Relaxed structures: amorphous SiO2/HfO2 with an oxide layer of 75% Ti and 25% Po

Each slab has the added oxide between SiO2 below and HfO2 above. Learned potentials melted, quenched and relaxed it. DFT then relaxed only its middle, for up to 12 steps.

A slab (Hf24O112Po2Si24Ti6), relaxed in r2SCAN:
168
Lattice="10.5 0 0 0 10.5 0 0 0 29" pbc="T T F"
O 1.223 1.496 5.305
O 0.797 4.043 5.298
O 8.543 4.627 5.274
O 10.306 6.548 5.296
O 5.775 4.204 5.535
O 3.434 2.932 5.589
O 0.224 9.252 5.634
Si 10.056 5 5.778
Si 1.808 2.898 5.914
Si 1.114 0.074 6.086
Si 7.151 4.893 6.098
O 6.842 6.506 6.13
O 2.092 7.518 6.126
O 2.669 10.062 6.14
Si 0.482 7.724 6.178
O 4.549 8.046 6.436
Si 4.738 3.371 6.492
Si 3.081 8.616 6.774
Si 5.918 7.465 7.067
O 5.706 2.26 7.262
O 10.038 4.964 7.41
O 0.391 0.531 7.455
O 7.397 4.171 7.545
O 6.677 8.809 7.549
O 8.363 1.619 7.64
O 1.788 3.089 7.552
O 4.088 4.281 7.688
O 0.072 7.45 7.754
Si 7.131 2.637 8.029
Si 9.507 0.617 8.262
O 2.691 8.867 8.339
Si 2.647 4.184 8.424
O 1.87 5.605 8.414
Si 0.286 5.98 8.434
O 5.611 6.534 8.359
O 8.942 9.605 8.367
Si 7.537 9.067 8.895
O 6.946 2.647 9.628
O 9.909 1.206 9.721
Si 6.449 6.472 9.748
O 7.616 7.624 9.681
Si 2.825 9.423 9.811
O 6.774 10.178 9.834
O 2.693 3.549 9.892
O 2.157 0.354 10.086
O 10.414 5.976 10.05
O 4.375 9.419 10.266
O 7.098 5.115 10.369
O 4.687 1.472 10.584
O 2.051 8.259 10.609
O 5.268 6.91 10.741
Si 5.45 0.032 10.757
Si 7.374 3.581 10.887
Hf 2.846 1.97 10.973
O 8.959 3.222 11.127
Si 9.548 1.704 11.198
Si 0.141 5.972 11.691
O 8.45 0.692 11.847
O 4.013 4.908 12.002
O 1.241 4.841 12.147
Si 4.736 6.328 12.113
O 0.386 1.677 12.174
Si 2.106 8.116 12.192
O 6.624 3.238 12.283
O 9.136 5.919 12.364
O 5.68 10.457 12.361
O 0.741 7.307 12.461
O 3.498 7.284 12.601
O 2.859 2.831 12.797
Si 2.679 4.438 12.868
O 8.021 8.677 12.889
O 2.454 9.54 12.895
O 6.024 6.432 13.113
Ti 7.844 6.906 13.197
Si 8.412 10.238 13.173
O 9.945 10.279 13.726
Si 0.244 1.211 13.795
Po 5.963 1.918 13.809
Po 4.174 9.174 14.068
O 7.426 0.47 14.262
O 2.861 5.124 14.324
O 1.62 1.145 14.578
O 9.744 2.258 14.56
O 8.044 6.735 14.986
O 4.214 0.31 15.183
O 2.834 8.062 15.151
O 7.05 2.785 15.354
O 4.472 2.758 15.671
Hf 3.65 6.347 15.669
O 5.301 7.729 15.678
Hf 2.76 1.65 16.099
Ti 8.801 1.951 16.099
O 5.468 5.336 16.164
Ti 6.766 6.8 16.249
O 9.095 0.266 16.521
O 1.976 3.476 16.59
Hf 5.672 3.533 17.001
O 10.042 2.676 17.402
O 1.366 0.653 17.465
O 3.049 6.111 17.54
O 7.138 8.248 17.5
O 7.598 2.876 17.634
O 4.029 0.986 17.745
O 7.486 5.639 17.701
O 0.197 8.636 17.931
O 3.473 8.805 17.934
O 0.245 5.392 18.001
Ti 2.152 4.391 18.09
Hf 8.756 9.504 18.071
O 7.073 0.314 18.228
O 3.978 3.746 18.217
Hf 5.285 9.799 18.211
Hf 9.03 4.311 18.274
Ti 1.826 9.526 18.351
Hf 0.319 1.647 19.15
O 5.861 2.711 19.338
O 1.886 2.904 19.344
Ti 7.443 1.819 19.38
Hf 3.9 2.048 19.436
Hf 7.072 6.862 19.374
Hf 0.186 6.975 19.355
Hf 3.638 7.022 19.365
O 5.444 8.176 19.412
O 8.829 8.013 19.494
O 9.182 0.309 19.601
O 9.025 2.855 19.72
O 1.878 8.099 19.706
O 1.837 0.265 19.812
O 2.047 5.599 19.822
O 5.391 5.721 19.787
O 5.111 0.285 19.879
O 8.905 5.561 19.858
O 3.687 1.496 21.445
O 7.192 1.497 21.446
O 0.181 1.5 21.451
O 7.191 6.749 21.454
O 0.19 6.752 21.459
O 3.696 6.751 21.451
O 0.188 4.226 21.649
O 3.691 4.223 21.636
O 7.19 4.222 21.645
O 3.687 9.471 21.645
O 7.19 9.469 21.647
O 0.186 9.471 21.651
Hf 1.937 0.088 21.934
Hf 5.439 0.085 21.928
Hf 8.937 0.089 21.935
Hf 1.941 5.342 21.935
Hf 5.441 5.34 21.933
Hf 8.938 5.341 21.941
Hf 7.188 2.749 23.032
Hf 0.187 2.753 23.035
Hf 3.689 2.753 23.027
Hf 0.188 8.005 23.045
Hf 3.69 8.002 23.038
Hf 7.188 8.001 23.041
O 1.937 1.461 23.402
O 5.439 1.457 23.397
O 8.934 1.458 23.408
O 1.947 6.71 23.41
O 5.44 6.707 23.411
O 8.938 6.709 23.417
O 1.942 3.902 23.457
O 5.436 3.899 23.458
O 8.936 3.9 23.465
O 1.938 9.153 23.465
O 5.438 9.151 23.461
O 8.936 9.152 23.469

A slab (Hf24O112Po2Si24Ti6), relaxed in r2SCAN:
168
Lattice="10.5 0 0 0 10.5 0 0 0 29" pbc="T T F"
O 5.078 5.465 5.214
O 4.267 8.167 5.16
O 4.216 2.88 5.289
O 3.462 0.288 5.403
O 9.48 2.924 5.6
O 1.594 2.156 5.683
O 6.843 3.628 5.653
Si 5.203 6.975 5.839
O 1.657 8.867 5.799
Si 5.261 3.991 5.914
O 6.788 7.422 5.942
Si 3.259 9.254 5.911
O 10.28 0.239 6.036
Si 3.172 1.799 5.96
O 8.656 5.58 6.123
Si 0.085 1.847 6.232
Si 8.335 3.964 6.227
O 9.494 8.159 6.172
Si 0.212 9.227 6.523
Si 8.275 7.118 6.604
O 4.516 6.729 7.279
O 4.916 3.97 7.526
O 3.715 9.208 7.481
O 3.427 1.845 7.571
O 0.013 2.103 7.833
O 8.313 3.641 7.808
O 0.502 9.185 8.141
O 8.092 7.309 8.224
Si 3.869 7.798 8.279
Si 4.4 2.756 8.499
Si 9.313 2.744 8.701
O 2.362 7.375 8.707
O 5.733 1.923 8.894
Si 1.027 8.109 9.211
O 10.453 6.916 9.357
O 8.257 1.787 9.545
Si 8.86 6.946 9.637
O 4.681 8.077 9.621
O 3.583 3.391 9.683
O 10.193 3.454 9.869
Si 6.786 2.19 10.125
O 8.376 5.526 10.174
O 6.657 3.765 10.481
O 1.214 8.976 10.576
O 0.956 1.223 10.709
O 6.855 9.601 10.793
O 8.662 7.894 10.927
Si 0.513 2.743 11.075
Si 3.339 3.832 11.193
Hf 5.059 9.047 11.232
Si 7.409 4.922 11.303
O 1.783 3.658 11.447
O 3.715 5.402 11.388
Si 0.623 10.286 11.4
O 9.494 10.257 11.448
O 6.377 1.554 11.57
Si 8.219 9.293 11.6
O 4.181 0.223 11.679
O 6.294 6.003 11.767
O 4.191 2.902 12.185
Si 4.95 1.478 12.391
O 10.115 2.798 12.416
Si 4.81 6.075 12.389
O 0.038 5.48 12.565
O 4.551 7.666 12.593
O 8.158 4.454 12.658
O 1.304 10.16 12.831
Si 9.697 4.203 13.127
O 7.698 9.292 13.152
Po 1.32 6.897 13.252
O 4.605 5.285 13.775
O 10.351 8.026 13.831
O 5.035 1.271 13.974
O 10.023 4.04 14.704
Hf 0.856 9.752 14.718
Si 8.057 9.822 14.663
O 9.516 10.398 14.808
O 1.53 5.904 15.004
O 2.174 8.251 15.118
O 7.168 0.574 15.19
O 2.055 0.774 15.264
O 2.546 3.691 15.344
Ti 4.469 4.287 15.295
O 6.395 4.199 15.467
O 7.599 8.556 15.63
Ti 5.522 0.825 15.757
Po 5.714 7.831 15.782
O 4.854 9.631 15.87
Ti 0.777 4.452 15.971
Ti 2.462 2.057 16.308
O 4.435 2.432 16.285
O 4.315 5.703 16.343
O 10.111 5.958 16.648
Hf 1.34 7.238 16.691
Si 7.206 4.021 16.829
O 0.205 8.988 16.829
O 8.423 2.991 16.874
O 0.811 2.788 16.983
O 1.866 5.365 17.591
O 6.021 0.934 17.767
O 7.748 5.266 17.773
O 5.692 7.475 17.754
O 2.941 1.137 17.952
O 6.062 3.697 17.971
O 2.886 7.723 18.006
O 8.403 7.843 18.206
O 8.94 0.493 18.254
Hf 9.655 2.429 18.337
Hf 4.085 6.041 18.327
Ti 9.41 6.047 18.359
Ti 9.665 9.238 18.398
Hf 4.643 2.288 18.536
O 3.627 4.062 18.509
O 0.265 7.307 18.833
O 10.294 4.492 18.947
Hf 1.815 4.138 19.479
O 0.679 9.711 19.465
Hf 7.107 0.6 19.559
O 0.753 2.259 19.593
Hf 6.925 7.798 19.623
Hf 2.037 0.714 19.715
Hf 6.953 4.342 19.741
O 5.653 5.948 19.742
O 5.976 9.496 19.722
Hf 1.909 7.992 19.756
O 8.406 2.641 19.928
O 5.926 2.325 20.061
O 2.78 6.025 20.075
O 8.309 5.951 20.141
O 3.2 2.395 20.195
O 8.457 9.403 20.154
O 3.14 9.524 20.195
O 1.954 0.728 21.79
O 7.204 0.726 21.791
O 1.954 4.226 21.792
O 7.202 4.228 21.792
O 1.954 7.728 21.789
O 7.205 7.723 21.79
O 4.482 0.728 21.991
O 9.734 0.724 21.99
O 4.482 4.23 21.99
O 9.732 4.222 21.991
O 4.483 7.728 21.988
O 9.733 7.725 21.988
Hf 3.372 2.478 22.275
Hf 8.621 2.473 22.276
Hf 3.371 5.979 22.275
Hf 8.622 5.974 22.275
Hf 3.372 9.477 22.275
Hf 8.622 9.476 22.275
Hf 0.71 0.723 23.378
Hf 5.957 0.726 23.377
Hf 0.708 4.222 23.378
Hf 5.957 4.228 23.378
Hf 0.707 7.723 23.376
Hf 5.96 7.726 23.377
O 2.006 2.475 23.748
O 7.252 2.475 23.747
O 2.006 5.977 23.749
O 7.256 5.979 23.749
O 2.006 9.475 23.748
O 7.254 9.479 23.747
O 4.812 2.48 23.803
O 10.064 2.473 23.803
O 4.814 5.98 23.802
O 10.065 5.974 23.8
O 4.814 9.476 23.802
O 10.064 9.474 23.802

A slab (Hf24O112Po2Si24Ti6), relaxed in r2SCAN:
168
Lattice="10.5 0 0 0 10.5 0 0 0 29" pbc="T T F"
O 6.141 0.869 5.166
O 5.346 5.989 5.345
O 4.824 8.987 5.287
O 6.362 3.542 5.393
O 8.602 1.873 5.453
O 3.577 0.885 5.787
Si 7.016 2.098 5.793
Si 4.957 0.007 5.894
O 0.947 1.643 5.927
O 10.083 3.88 5.916
O 1.465 5.712 6.021
O 9.335 6.486 5.977
Si 5.143 7.518 5.954
Si 9.977 2.309 6.262
Si 5.979 4.816 6.323
O 6.708 7.78 6.435
Si 10.425 5.354 6.473
Si 2.174 0.802 6.607
O 1.809 9.721 6.579
O 3.753 7.246 6.817
Si 7.979 6.825 6.853
O 7.331 5.355 7.042
Si 2.366 6.455 7.171
O 6.782 2.084 7.406
O 5.356 10.391 7.492
O 5.014 4.557 7.603
O 1.222 7.476 7.717
O 9.706 1.882 7.809
Si 1.21 9.049 7.927
O 10.347 5.186 8.088
O 2.41 1.189 8.203
O 8.545 7.534 8.172
O 10.334 9.829 8.202
Si 6.513 0.741 8.263
O 2.702 5.34 8.299
O 7.905 10.429 8.282
Si 9.359 0.531 8.643
Si 4.13 4.897 8.919
O 2.189 9.332 9.196
Si 2.53 0.36 9.598
Si 10.348 5.466 9.721
O 4.791 6.171 9.674
Si 8.322 7.42 9.738
O 6.204 1.25 9.77
O 4.016 3.727 10.014
O 7.333 6.189 10.083
O 9.767 6.931 10.229
O 9.4 0.702 10.271
O 3.903 0.377 10.41
O 9.437 4.298 10.418
O 1.323 5.63 10.375
O 7.657 8.745 10.361
O 1.437 0.957 10.605
Si 5.9 6.171 10.835
Si 5.282 0.864 11.051
Si 0.074 0.719 11.402
Po 7.907 3.598 11.694
O 6.049 4.766 11.687
O 5.696 7.531 11.676
Si 6.76 8.756 11.731
Si 1.813 6.315 11.762
Ti 3.766 3.95 11.883
O 1.905 7.938 11.878
O 6.002 10.172 11.874
O 5.111 2.15 12.039
O 2.082 3.349 11.975
O 3.294 5.7 12.041
O 10.225 2.08 12.271
O 0.239 9.903 12.374
O 0.648 5.939 12.837
O 7.811 8.403 12.866
Si 1.076 2.691 13.052
Si 1.422 8.932 13.066
O 8.557 4.683 13.191
O 1.776 1.37 13.573
O 7.131 2.356 13.553
O 4.326 3.713 13.731
Si 5.467 2.49 13.785
O 2.656 9.623 13.871
Ti 10.01 5.353 14.073
O 0.639 3.736 14.188
O 4.633 1.208 14.421
O 0.793 8.146 14.359
Po 8.862 8.834 14.55
Ti 2.929 0.749 14.884
O 9.023 6.805 14.963
O 3.795 7.519 14.983
O 5.932 3.217 15.403
O 6.951 8.92 15.419
O 8.635 0.355 15.599
Hf 7.678 2.265 15.839
O 2.501 2.392 15.754
O 9.804 2.411 15.89
O 10.114 4.974 15.922
Hf 2.292 8.439 15.893
Hf 4.064 3.644 16.126
Hf 5.339 7.831 16.128
O 1.052 10.267 16.078
O 2.424 4.831 16.224
O 3.678 10.023 16.349
Ti 0.876 3.549 16.355
O 6.302 6.234 16.575
Ti 10.241 0.79 16.797
O 6.515 0.897 16.807
O 9.086 8.606 16.874
Hf 9.725 6.652 17.007
Ti 7.629 9.864 17.126
O 1.162 7.193 17.172
O 7.732 3.354 17.544
O 3.754 7.492 17.51
O 0.875 2.013 17.662
O 4.257 2.288 17.654
Hf 4.782 0.361 17.931
O 4.461 4.78 17.885
O 6.015 9.069 17.853
O 8.755 0.558 18.087
O 0.729 4.515 18.078
Hf 2.516 5.761 18.138
Hf 6.715 5.451 18.375
O 8.606 6.042 18.464
O 3.808 9.862 19.241
Hf 7.751 2.355 19.307
Hf 4.379 8.032 19.433
Hf 1.074 2.926 19.467
Hf 4.335 3.238 19.483
O 6.017 1.324 19.641
O 6.321 3.898 19.625
O 2.652 4.32 19.621
O 5.984 6.756 19.699
O 2.787 6.903 19.819
O 2.712 1.828 19.867
O 9.68 2.15 19.884
O 0.901 2.834 21.518
O 4.394 2.837 21.517
O 7.902 2.834 21.515
O 0.9 8.083 21.513
O 4.395 8.086 21.513
O 7.902 8.084 21.511
O 0.904 0.307 21.708
O 4.402 0.311 21.707
O 7.904 0.309 21.709
O 0.905 5.556 21.709
O 4.402 5.56 21.708
O 7.904 5.558 21.703
Hf 2.652 1.428 22.001
Hf 6.154 1.426 21.999
Hf 9.655 1.425 22.001
Hf 2.653 6.677 22
Hf 6.155 6.676 21.994
Hf 9.655 6.675 21.996
Hf 0.904 4.09 23.102
Hf 4.403 4.093 23.1
Hf 7.905 4.092 23.096
Hf 0.903 9.339 23.098
Hf 4.402 9.342 23.098
Hf 7.904 9.338 23.096
O 2.652 2.801 23.473
O 6.152 2.801 23.467
O 9.654 2.798 23.471
O 2.655 5.243 23.529
O 6.156 5.242 23.523
O 9.652 5.241 23.525
O 6.153 8.05 23.462
O 9.652 8.047 23.466
O 2.651 8.05 23.469
O 2.654 10.492 23.527
O 6.153 10.49 23.526
O 9.654 10.489 23.528

A slab (Hf24O112Po2Si24Ti6), relaxed in r2SCAN:
168
Lattice="10.5 0 0 0 10.5 0 0 0 29" pbc="T T F"
O 1.266 4.502 5.155
O 9.204 5.132 5.332
O 0.423 7.21 5.264
O 2.024 1.841 5.481
O 6.231 4.824 5.52
O 1.295 9.807 5.549
O 7.524 7.031 5.589
Si 0.225 5.643 5.72
O 9.134 9.117 5.704
O 6.347 9.361 5.67
O 3.734 3.728 5.864
Si 7.704 5.474 5.927
Si 2.143 3.384 5.984
Si 0.193 8.676 5.989
O 3.873 10.435 6.073
Si 2.305 0.413 6.215
Si 7.675 8.526 6.151
Si 4.957 4.532 6.549
Si 5.14 9.681 6.746
O 4.251 5.845 7.187
O 0.579 5.734 7.314
O 1.551 3.405 7.526
O 7.866 5.01 7.476
O 4.654 8.32 7.485
O 0.396 8.59 7.58
O 2.048 0.667 7.798
O 5.615 3.677 7.766
O 7.579 8.41 7.776
O 5.914 10.472 7.947
O 7.849 2.363 8.215
Si 7.139 3.821 8.295
Si 4.088 7.032 8.275
Si 1.022 4.642 8.438
O 2.556 7.418 8.625
Si 7.001 9.549 8.771
Si 1.189 8.236 8.929
O 8.249 10.478 9.131
Si 2.18 0.541 9.384
O 2.393 4.797 9.364
Si 7.814 1.461 9.569
O 4.923 6.905 9.648
O 10.407 4.769 9.65
O 0.129 7.383 9.802
O 1.603 9.568 9.764
O 3.72 0.789 9.858
O 7.168 4.117 9.882
O 6.296 1.486 10.123
O 1.228 1.654 10.088
O 6.353 9.014 10.129
O 4.341 3.246 10.44
Si 10.079 6.094 10.617
Si 4.808 1.705 10.665
Si 3.09 4.247 10.72
O 8.833 1.776 10.752
Si 5.213 8.088 10.764
O 8.467 6.03 10.898
O 3.886 8.875 11.233
Si 7.655 4.683 11.311
O 3.535 5.534 11.576
Si 1.417 1.998 11.673
O 2.13 3.436 11.737
O 0.157 6.314 12.117
O 5.779 7.402 12.108
O 4.912 1.331 12.247
O 2.227 0.75 12.278
Si 9.059 2.213 12.281
O 8.586 3.755 12.274
O 6.351 4.766 12.251
O 0.124 2.164 12.575
Ti 4.983 5.862 12.576
Ti 2.928 9.626 12.614
O 9.149 9.174 12.805
Ti 10.431 7.862 13.157
O 1.611 8.582 13.192
O 6.589 10.03 13.326
O 8.439 1.232 13.405
Si 5.333 0.521 13.601
Si 8.172 10.131 13.701
O 4.096 10.011 13.955
O 4.499 5.942 14.286
O 5.615 1.555 14.824
O 10.064 7.475 14.817
O 8.341 9.666 15.253
O 0.347 3.417 15.72
O 6.237 4.472 15.908
Po 5.655 6.412 15.944
Ti 5.385 2.817 16.141
O 3.685 3.165 16.063
Po 2.022 4.605 16.065
Hf 9.171 8.316 16.455
O 8.036 1.952 16.773
Ti 9.384 3.193 16.839
O 3.819 6.085 16.796
O 7.953 6.65 16.837
O 0.553 5.882 16.916
O 0.027 9.443 17.403
O 5.501 2.02 17.89
O 10.336 2.336 18.042
O 7.992 9.142 18.012
Hf 7.403 0.637 18.228
O 2.294 4.447 18.18
O 2.324 1.757 18.334
O 9.019 4.393 18.28
O 5.728 7.123 18.26
O 5.624 10.018 18.331
O 2.53 9.768 18.395
Hf 0.694 0.44 18.559
O 5.764 4.733 18.556
Hf 4.012 0.685 18.744
Ti 0.473 5.818 18.697
Hf 7.551 5.979 18.743
Hf 4.004 5.927 18.836
O 9.667 7.05 18.994
O 1.964 6.829 19.131
O 9.237 0.495 19.203
O 7.445 2.13 19.692
Hf 5.839 8.584 19.817
Hf 9.044 8.918 19.794
Hf 9.375 2.934 19.924
Hf 2.233 3.128 19.868
Hf 5.815 3.294 19.906
Hf 2.436 8.575 19.971
O 7.49 7.422 20.134
O 4.098 2.108 20.154
O 0.472 4.519 20.201
O 4.146 7.426 20.169
O 0.642 1.921 20.338
O 0.573 9.549 20.255
O 3.887 4.592 20.36
O 7.549 4.578 20.4
O 4.051 9.926 20.406
O 7.335 9.95 20.41
O 5.758 3.443 22.023
O 9.254 3.447 22.02
O 2.255 3.452 22.019
O 2.25 8.698 22.019
O 5.756 8.694 22.024
O 9.246 8.697 22.023
O 2.255 0.722 22.221
O 5.755 0.719 22.228
O 9.253 0.722 22.223
O 2.253 5.974 22.205
O 5.752 5.968 22.213
O 9.25 5.972 22.209
Hf 0.501 4.857 22.497
Hf 4 4.855 22.503
Hf 7.502 4.853 22.503
Hf 0.502 10.108 22.509
Hf 4.003 10.108 22.515
Hf 7.504 10.105 22.516
Hf 2.255 2.194 23.605
Hf 5.756 2.19 23.61
Hf 9.256 2.193 23.607
Hf 2.251 7.438 23.599
Hf 5.753 7.435 23.603
Hf 9.251 7.436 23.602
O 0.506 1.042 24.036
O 4.004 1.042 24.042
O 7.506 1.04 24.044
O 0.504 3.482 23.971
O 4.002 3.481 23.975
O 7.507 3.48 23.978
O 0.503 6.287 24.025
O 3.999 6.286 24.029
O 7.502 6.284 24.03
O 0.498 8.727 23.974
O 3.997 8.726 23.977
O 7.5 8.724 23.983

A slab (Hf24O112Po2Si24Ti6), relaxed in r2SCAN:
168
Lattice="10.5 0 0 0 10.5 0 0 0 29" pbc="T T F"
O 4.432 2.27 5.147
O 1.666 3.479 5.264
O 6.175 0.134 5.432
O 9.395 3.806 5.491
O 7.003 2.709 5.565
O 8.606 9.774 5.816
Si 5.783 1.675 5.874
Si 3.135 2.977 5.88
O 7.207 5.324 6.107
O 6.801 7.912 6.089
O 0.163 8.031 6.139
Si 0.353 3.848 6.215
Si 7.929 3.869 6.218
Si 7.053 9.508 6.258
O 0.58 0.2 6.372
O 3.737 4.37 6.445
O 2.503 6.864 6.592
Si 10.016 9.482 6.555
O 0.433 5.36 6.832
O 2.725 1.775 6.885
Si 6.63 6.561 6.994
Si 0.928 6.899 7.045
Si 3.577 5.791 7.191
O 5.041 6.431 7.282
Si 1.262 1.297 7.375
O 0.365 2.667 7.362
O 5.627 1.62 7.508
O 8.175 3.65 7.804
O 6.676 9.743 7.831
O 9.646 9.429 8.123
O 7.392 6.573 8.438
Si 6.426 0.661 8.566
O 2.892 5.455 8.622
O 0.65 7.372 8.6
O 1.536 0.612 8.804
O 7.923 1.244 8.829
Si 8.171 3.01 9.345
Si 10.112 8.383 9.278
O 5.348 0.363 9.726
Si 8.114 6.157 9.826
O 8.66 4.663 9.914
O 9.102 7.441 10.071
O 6.685 3.078 10.177
Si 3.086 5.709 10.216
Si 1.362 0.043 10.289
O 9.316 2.37 10.425
O 0.363 9.294 10.385
O 4.614 6.026 10.629
O 2.247 6.982 10.829
O 2.699 4.304 10.947
O 2.822 10.058 10.859
O 7.117 6.388 11.093
O 5.367 8.444 11.227
Ti 4.683 10.116 11.17
O 0.771 1.056 11.483
Si 5.663 6.85 11.531
Si 6.283 2.831 11.697
O 3.342 1.772 11.822
Si 9.822 1.794 11.798
O 6.134 1.181 11.998
Si 3.369 3.365 12.076
O 4.969 3.646 12.18
Si 1.843 7.441 12.329
O 8.866 0.725 12.642
O 0.41 6.76 12.617
O 7.419 3.3 12.758
O 10.021 2.987 12.921
O 1.725 8.958 12.908
O 4.443 10.08 13.1
Ti 7.191 0.215 13.197
Po 2.573 0.341 13.216
O 5.718 6.525 13.156
O 2.967 6.794 13.317
O 2.51 3.638 13.442
O 8.887 5.381 13.524
O 7.402 8.943 13.469
Si 8.732 3.743 13.555
Si 10.217 6.275 13.976
Hf 7.161 7.11 14.444
O 9.321 7.564 14.567
O 6.729 0.543 14.937
O 0.728 5.509 14.944
Ti 3.844 6.87 14.862
O 0.658 10.422 14.977
O 8.51 3.347 15.116
Ti 2.144 4.065 15.147
O 5.415 7.924 15.21
Po 9.262 9.59 15.403
O 3.539 10.437 15.483
O 3.543 5.323 15.634
O 3.382 2.793 15.832
O 7.468 5.691 15.895
Hf 5.404 9.866 15.902
O 0.827 3.031 16.039
O 3.007 7.919 16.196
Si 7.827 4.164 16.347
O 7.517 8.53 16.368
Hf 1.897 9.74 16.36
O 0.014 8.605 16.644
O 6.401 3.513 16.759
Hf 4.686 2.718 17.197
O 9.278 0.689 17.503
O 5.262 0.822 17.541
Hf 0.146 2.296 17.633
O 8.932 3.988 17.61
O 1.673 0.819 17.677
O 5.245 8.873 17.729
O 5.465 6.449 18.017
Ti 7.029 7.641 17.995
O 1.865 6.258 18.093
O 8.784 6.769 18.107
O 1.923 8.812 18.245
Hf 0.177 7.518 18.338
Hf 3.656 7.566 18.289
O 4.04 3.832 18.706
O 0.99 3.638 18.953
O 7.305 9.06 19.107
Hf 8.621 5.103 19.406
Hf 5.388 10.313 19.356
Hf 8.861 10.486 19.395
Hf 5.446 5.015 19.491
Ti 1.84 5.081 19.505
O 10.249 8.982 19.54
Hf 1.984 10.412 19.511
O 7.068 3.915 19.552
O 3.781 8.999 19.731
O 7.094 0.944 19.924
O 3.64 1.025 19.874
O 0.129 1.108 19.866
O 0.135 6.046 19.9
O 3.593 6.193 19.922
O 7.12 6.422 19.913
O 1.863 5.132 21.558
O 5.362 5.135 21.556
O 8.872 5.134 21.558
O 1.864 10.383 21.558
O 5.366 10.386 21.557
O 8.872 10.382 21.558
O 1.864 2.411 21.754
O 5.361 2.414 21.75
O 8.861 2.411 21.756
O 1.86 7.661 21.757
O 5.36 7.662 21.754
O 8.858 7.66 21.756
Hf 0.112 1.298 22.041
Hf 3.612 1.299 22.041
Hf 7.11 1.301 22.042
Hf 0.11 6.548 22.044
Hf 7.108 6.549 22.044
Hf 3.609 6.55 22.043
Hf 1.863 3.884 23.143
Hf 5.361 3.885 23.141
Hf 8.864 3.884 23.142
Hf 1.861 9.135 23.143
Hf 5.361 9.136 23.142
Hf 8.861 9.134 23.143
O 0.114 5.179 23.518
O 3.611 5.18 23.515
O 7.112 5.178 23.513
O 0.113 10.428 23.515
O 3.611 10.43 23.514
O 7.113 10.429 23.512
O 0.113 2.738 23.565
O 3.613 2.739 23.567
O 7.109 2.74 23.567
O 0.109 7.988 23.568
O 3.612 7.99 23.568
O 7.107 7.988 23.57
